Relaxed structures from a DFT study of F on O's site next to N on O's site in HfO2 (P21/c)

They can include metastable forms and reference structures, such as a clean host or a free molecule. Learned potentials proposed many of the starting structures, and made any amorphous part.

A periodic cell (FHf48NO94, charge +3, net moment 1 μB), relaxed in r2SCAN:
144
Lattice="-4.2421 10.3633 -5.2226 4.2421 10.3633 5.2226 11.0983 -5.1817 -5.2226" pbc="T T T"
Hf 7.707 7.603 -8.989
O 6.268 6.415 -7.943
O 6.619 3.887 -7.732
O 6.691 9.083 -7.724
O 8.465 1.786 -6.982
O 3.415 6.879 -7.036
Hf 5.039 2.75 -6.756
F 8.46 6.918 -6.82
Hf 5.084 8.007 -6.766
Hf -0.014 7.995 -6.742
Hf 7.192 5.218 -6.367
Hf 7.329 0.236 -6.304
Hf 2.208 5.393 -6.316
Hf 2.168 10.574 -6.32
Hf 7.318 10.589 -6.321
O 9.048 -0.838 -6.046
O 3.959 4.321 -6.02
O -1.218 9.469 -5.981
O 3.895 9.495 -6.043
O 9.019 9.451 -6.015
O 8.984 4.46 -5.92
O 10.851 -3.842 -5.341
O 5.732 1.337 -5.332
O 10.849 1.333 -5.334
O 0.654 6.517 -5.331
O 5.905 6.524 -5.319
O 10.824 6.523 -5.303
O 0.606 11.708 -5.319
O 5.734 11.708 -5.335
O 10.858 11.681 -5.333
O 6.265 3.868 -5.101
O 1.114 9.04 -5.105
O 6.18 9.081 -5.14
O 8.041 0.848 -4.4
O 2.975 6.074 -4.416
O 8.044 11.222 -4.422
O 2.92 11.256 -4.424
O -2.199 11.244 -4.35
Hf 9.76 15.315 -4.154
Hf 9.769 -0.201 -4.141
Hf 4.644 4.96 -4.108
Hf -0.466 10.16 -4.117
Hf 4.603 10.193 -4.142
Hf 9.757 10.153 -4.143
Hf 9.899 4.919 -4.037
Hf 12.007 2.349 -3.695
Hf 6.88 2.352 -3.681
Hf 1.761 7.571 -3.703
Hf 12.035 7.561 -3.696
Hf 6.728 7.731 -3.721
Hf 1.761 12.745 -3.685
Hf 6.852 12.738 -3.713
Hf 11.998 12.725 -3.702
N 8.062 6.068 -3.511
O 8.622 -1.739 -3.427
O 8.629 3.426 -3.43
O 3.477 3.461 -3.418
O 3.499 8.638 -3.415
O 8.561 8.618 -3.414
O 8.581 13.805 -3.428
O 3.445 13.891 -3.393
O -1.674 8.699 -3.344
O -1.65 13.78 -3.347
O 5.291 1.235 -2.72
O 10.424 1.242 -2.717
O 10.508 6.433 -2.704
O 0.169 6.479 -2.711
O 5.345 6.457 -2.678
O 0.168 11.644 -2.693
O 5.284 11.618 -2.722
O 10.424 11.609 -2.727
O 5.321 16.8 -2.727
O 5.802 -1.272 -2.507
O 0.701 3.944 -2.511
O 5.778 3.899 -2.504
O 10.939 3.907 -2.486
O 0.676 9.125 -2.497
O 5.788 9.102 -2.475
O 10.902 9.107 -2.498
O 0.685 14.301 -2.482
O 5.802 14.281 -2.503
O 7.9 6.506 -2.191
O 2.547 17.223 -1.856
O 2.495 1.699 -1.805
O 7.609 1.708 -1.808
O 12.748 1.706 -1.805
O 2.498 6.9 -1.8
O 12.754 6.926 -1.787
O 7.607 12.043 -1.821
O 2.497 12.096 -1.803
Hf -0.88 2.816 -1.537
Hf 4.19 2.779 -1.523
Hf 9.322 2.793 -1.514
Hf -0.897 8.015 -1.505
Hf 4.188 7.982 -1.493
Hf 9.438 8.017 -1.53
Hf -0.784 13.22 -1.479
Hf 4.226 13.187 -1.518
Hf 1.319 0.201 -1.073
Hf 1.319 5.405 -1.1
Hf 11.587 5.404 -1.074
Hf 1.332 10.585 -1.087
Hf 6.42 10.573 -1.066
Hf 1.357 15.783 -1.08
Hf 6.363 5.303 -1.048
O 8.108 4.247 -0.775
O 3.033 4.29 -0.783
O 13.292 4.312 -0.815
O 8.104 9.358 -0.8
O 3.042 9.507 -0.811
O 3.05 14.674 -0.78
O 4.844 6.49 -0.094
O 10.001 6.534 -0.126
O 4.865 11.697 -0.108
O 0.249 3.844 0.098
O 5.36 3.863 0.121
O 10.459 3.867 0.108
O 0.257 9.008 0.103
O 5.342 9.02 0.12
O 10.484 9.039 0.096
O 0.266 14.219 0.116
O 5.38 14.213 0.107
O 0.247 19.381 0.127
O 7.267 6.201 0.62
O 2.05 6.017 0.819
O 12.306 6.046 0.813
O 2.055 11.216 0.816
O 7.199 11.239 0.78
O 2.099 16.45 0.807
Hf 3.751 4.956 1.11
Hf 8.904 4.976 1.069
Hf 3.784 10.144 1.103
Hf 8.895 10.127 1.086
Hf 3.815 15.341 1.09
Hf 6.008 7.563 1.516
Hf 11.122 7.553 1.524
Hf 5.996 12.728 1.516
O 2.62 8.621 1.795
O 7.7 8.684 1.848
O 2.63 13.837 1.801
O 4.447 6.435 2.5
O 4.43 11.623 2.498
O 4.928 9.106 2.735
Hf 3.367 7.976 3.697

A periodic cell (FHf48NO94), relaxed in r2SCAN:
144
Lattice="-4.2421 10.3633 -5.2226 4.2421 10.3633 5.2226 11.0983 -5.1817 -5.2226" pbc="T T T"
Hf 7.69 7.569 -8.975
N 6.283 6.432 -7.891
O 6.66 3.843 -7.694
O 6.699 9.139 -7.742
O 8.482 1.729 -7.015
O 3.369 6.912 -7.014
F 8.605 6.877 -6.972
Hf 5.147 7.928 -6.777
Hf 5.063 2.787 -6.745
Hf -0.007 8.001 -6.746
Hf 7.303 0.216 -6.311
Hf 7.209 5.324 -6.287
Hf 2.198 5.401 -6.313
Hf 2.222 10.565 -6.313
Hf 7.315 10.577 -6.317
O 9.033 4.359 -6.074
O 9.03 -0.853 -6.043
O 3.913 4.312 -6.02
O -1.187 9.511 -6.031
O 3.942 9.507 -6.048
O 9.036 9.457 -6.023
O 10.855 -3.836 -5.362
O 5.732 1.338 -5.328
O 10.85 1.345 -5.338
O 0.624 6.521 -5.337
O 5.7 6.501 -5.27
O 10.863 6.546 -5.339
O 0.636 11.693 -5.332
O 5.748 11.696 -5.345
O 10.853 11.708 -5.327
O 6.216 3.852 -5.104
O 1.123 9.031 -5.112
O 6.254 9.007 -5.125
O 8.061 6.09 -4.463
O 8.041 0.868 -4.407
O 2.912 6.031 -4.392
O -2.172 11.245 -4.389
O 2.945 11.217 -4.408
O 8.057 11.225 -4.416
Hf 9.76 4.981 -4.151
Hf 4.667 10.128 -4.157
Hf 9.762 -0.206 -4.133
Hf 4.632 4.969 -4.108
Hf 9.766 10.139 -4.127
Hf -0.458 10.157 -4.136
Hf 9.8 15.36 -4.082
Hf 6.868 2.371 -3.688
Hf 11.981 2.382 -3.7
Hf 1.756 7.563 -3.699
Hf 6.868 7.55 -3.689
Hf 11.991 7.553 -3.691
Hf 1.781 12.728 -3.713
Hf 6.876 12.736 -3.707
Hf 11.98 12.737 -3.692
O 8.605 -1.725 -3.432
O 3.477 3.443 -3.41
O 8.585 3.478 -3.434
O -1.627 8.632 -3.433
O 3.488 8.627 -3.427
O 8.592 8.641 -3.409
O -1.628 13.81 -3.361
O 3.495 13.811 -3.432
O 8.591 13.823 -3.414
O 5.301 1.253 -2.721
O 10.408 1.271 -2.728
O 0.187 6.445 -2.724
O 5.293 6.432 -2.694
O 10.413 6.434 -2.73
O 0.191 11.637 -2.719
O 5.299 11.614 -2.734
O 10.407 11.593 -2.716
O 5.301 16.804 -2.723
O 5.8 -1.255 -2.503
O 0.683 3.932 -2.504
O 5.787 3.923 -2.49
O 10.909 3.927 -2.503
O 0.681 9.118 -2.502
O 5.794 9.1 -2.501
O 10.913 9.096 -2.501
O 0.721 14.308 -2.491
O 5.799 14.291 -2.502
O 2.494 1.723 -1.794
O 7.614 1.738 -1.801
O 12.73 1.72 -1.802
O 2.495 6.914 -1.792
O 7.617 6.891 -1.802
O 12.723 6.916 -1.8
O 2.495 12.101 -1.794
O 7.6 12.075 -1.808
O 2.504 17.297 -1.793
Hf -0.897 2.817 -1.539
Hf 4.219 2.797 -1.513
Hf 9.341 2.815 -1.528
Hf -0.902 8.001 -1.53
Hf 4.221 7.985 -1.519
Hf 9.336 7.984 -1.52
Hf -0.762 13.242 -1.509
Hf 4.23 13.17 -1.528
Hf 1.324 0.214 -1.082
Hf 1.32 5.407 -1.091
Hf 6.432 5.394 -1.074
Hf 11.566 5.392 -1.082
Hf 1.331 10.58 -1.088
Hf 6.429 10.571 -1.092
Hf 1.353 15.799 -1.078
O 3.035 4.307 -0.796
O 8.158 4.317 -0.808
O 13.285 4.329 -0.819
O 3.049 9.504 -0.816
O 8.157 9.492 -0.809
O 3.065 14.697 -0.823
O 4.858 6.515 -0.099
O 9.983 6.515 -0.111
O 4.862 11.693 -0.118
O 0.228 3.85 0.094
O 5.349 3.843 0.123
O 10.473 3.845 0.107
O 0.233 9.041 0.108
O 5.356 9.025 0.114
O 10.472 9.029 0.111
O 0.276 14.232 0.112
O 5.362 14.203 0.109
O 0.254 19.407 0.133
O 2.051 6.039 0.816
O 7.175 6.045 0.822
O 12.293 6.044 0.817
O 2.059 11.218 0.819
O 7.175 11.227 0.808
O 2.072 16.411 0.819
Hf 3.766 4.959 1.096
Hf 8.906 4.969 1.087
Hf 3.785 10.145 1.091
Hf 8.898 10.144 1.088
Hf 3.798 15.332 1.084
Hf 5.997 7.556 1.527
Hf 11.127 7.555 1.525
Hf 6 12.731 1.522
O 2.615 8.629 1.794
O 7.724 8.641 1.802
O 2.618 13.816 1.786
O 4.432 6.436 2.507
O 4.43 11.619 2.491
O 4.921 9.109 2.732
Hf 3.344 8.001 3.711

A periodic cell (FHf48NO94, charge -1, net moment 1 μB), relaxed in r2SCAN:
144
Lattice="-4.2421 10.3633 -5.2226 4.2421 10.3633 5.2226 11.0983 -5.1817 -5.2226" pbc="T T T"
Hf 7.699 7.57 -8.967
N 6.283 6.433 -7.893
O 6.666 3.849 -7.695
O 6.701 9.141 -7.74
O 8.483 1.73 -7.012
O 3.372 6.912 -7.012
F 8.594 6.911 -6.958
Hf 5.151 7.93 -6.776
Hf 5.071 2.791 -6.746
Hf -0.026 7.991 -6.744
Hf 7.303 0.216 -6.31
Hf 7.224 5.336 -6.293
Hf 2.196 5.401 -6.309
Hf 2.224 10.563 -6.313
Hf 7.319 10.573 -6.3
O 9.043 4.368 -6.083
O 3.943 9.504 -6.057
O 9.032 -0.853 -6.04
O 3.917 4.315 -6.02
O 8.98 9.445 -5.97
O -1.187 9.514 -6.031
O 10.859 -3.835 -5.36
O 5.736 1.341 -5.325
O 10.853 1.341 -5.338
O 0.623 6.519 -5.336
O 5.704 6.501 -5.274
O 10.872 6.554 -5.332
O 0.634 11.691 -5.339
O 5.741 11.702 -5.339
O 10.823 11.715 -5.313
O 6.225 3.855 -5.111
O 1.122 9.027 -5.109
O 6.238 9.004 -5.114
O 8.059 6.085 -4.454
O 8.043 0.866 -4.404
O 2.917 6.034 -4.392
O -2.17 11.243 -4.384
O 2.953 11.202 -4.422
O 8.043 11.23 -4.392
Hf 9.772 4.992 -4.156
Hf 4.666 10.128 -4.155
Hf 9.768 -0.206 -4.129
Hf 4.639 4.97 -4.114
Hf 9.756 10.138 -4.124
Hf -0.452 10.157 -4.129
Hf 9.804 15.36 -4.081
Hf 6.875 2.375 -3.69
Hf 11.986 2.378 -3.698
Hf 1.754 7.561 -3.697
Hf 6.87 7.551 -3.685
Hf 11.983 7.551 -3.697
Hf 1.775 12.722 -3.721
Hf 6.87 12.74 -3.7
Hf 11.982 12.731 -3.698
O 3.534 13.779 -3.455
O 8.606 -1.725 -3.433
O 3.478 3.449 -3.411
O 8.595 3.476 -3.443
O -1.622 8.628 -3.434
O 3.489 8.623 -3.424
O 8.585 8.642 -3.389
O -1.615 13.807 -3.371
O 8.595 13.825 -3.412
O 5.305 1.255 -2.722
O 10.406 1.275 -2.732
O 0.186 6.442 -2.725
O 5.295 6.429 -2.696
O 10.405 6.438 -2.721
O 0.198 11.622 -2.72
O 5.311 11.604 -2.729
O 10.407 11.597 -2.708
O 5.302 16.801 -2.72
O 0.864 14.272 -2.565
O 5.797 -1.259 -2.498
O 0.683 3.933 -2.502
O 5.793 3.924 -2.505
O 10.913 3.933 -2.502
O 0.685 9.11 -2.497
O 5.795 9.096 -2.492
O 10.906 9.096 -2.489
O 5.811 14.294 -2.497
O 2.495 1.727 -1.793
O 7.616 1.741 -1.803
O 12.729 1.723 -1.797
O 2.498 6.909 -1.792
O 7.615 6.897 -1.794
O 12.724 6.915 -1.798
O 2.513 12.079 -1.807
O 7.602 12.083 -1.795
O 2.493 17.293 -1.795
Hf -0.896 2.818 -1.539
Hf 4.221 2.803 -1.514
Hf 9.347 2.815 -1.53
Hf -0.897 7.999 -1.53
Hf 4.222 7.988 -1.514
Hf 9.335 7.986 -1.512
Hf 4.222 13.175 -1.532
Hf -0.736 13.311 -1.539
Hf 1.326 0.216 -1.081
Hf 1.328 5.403 -1.086
Hf 6.432 5.39 -1.077
Hf 11.568 5.395 -1.08
Hf 1.324 10.593 -1.089
Hf 6.429 10.574 -1.088
Hf 1.294 15.769 -1.094
O 3.035 4.303 -0.79
O 8.169 4.324 -0.82
O 13.287 4.333 -0.816
O 3.048 9.498 -0.811
O 8.159 9.498 -0.802
O 3.053 14.677 -0.818
O 4.867 6.516 -0.102
O 9.988 6.518 -0.105
O 4.868 11.698 -0.116
O 0.231 3.849 0.098
O 5.36 3.843 0.09
O 10.479 3.848 0.107
O 0.235 9.037 0.109
O 5.358 9.029 0.118
O 10.474 9.032 0.119
O 0.288 14.242 0.143
O 5.365 14.208 0.111
O 0.258 19.408 0.132
O 2.059 6.042 0.82
O 7.183 6.038 0.818
O 12.295 6.045 0.822
O 2.072 11.228 0.814
O 7.176 11.229 0.816
O 2.062 16.413 0.814
Hf 3.787 4.962 1.121
Hf 8.907 4.962 1.087
Hf 3.786 10.146 1.091
Hf 8.899 10.147 1.095
Hf 3.779 15.331 1.073
Hf 6.003 7.549 1.527
Hf 11.126 7.555 1.531
Hf 5.997 12.737 1.523
O 2.61 8.638 1.8
O 7.728 8.64 1.802
O 2.615 13.817 1.793
O 4.433 6.474 2.495
O 4.429 11.626 2.492
O 4.922 9.12 2.732
Hf 3.346 8 3.713
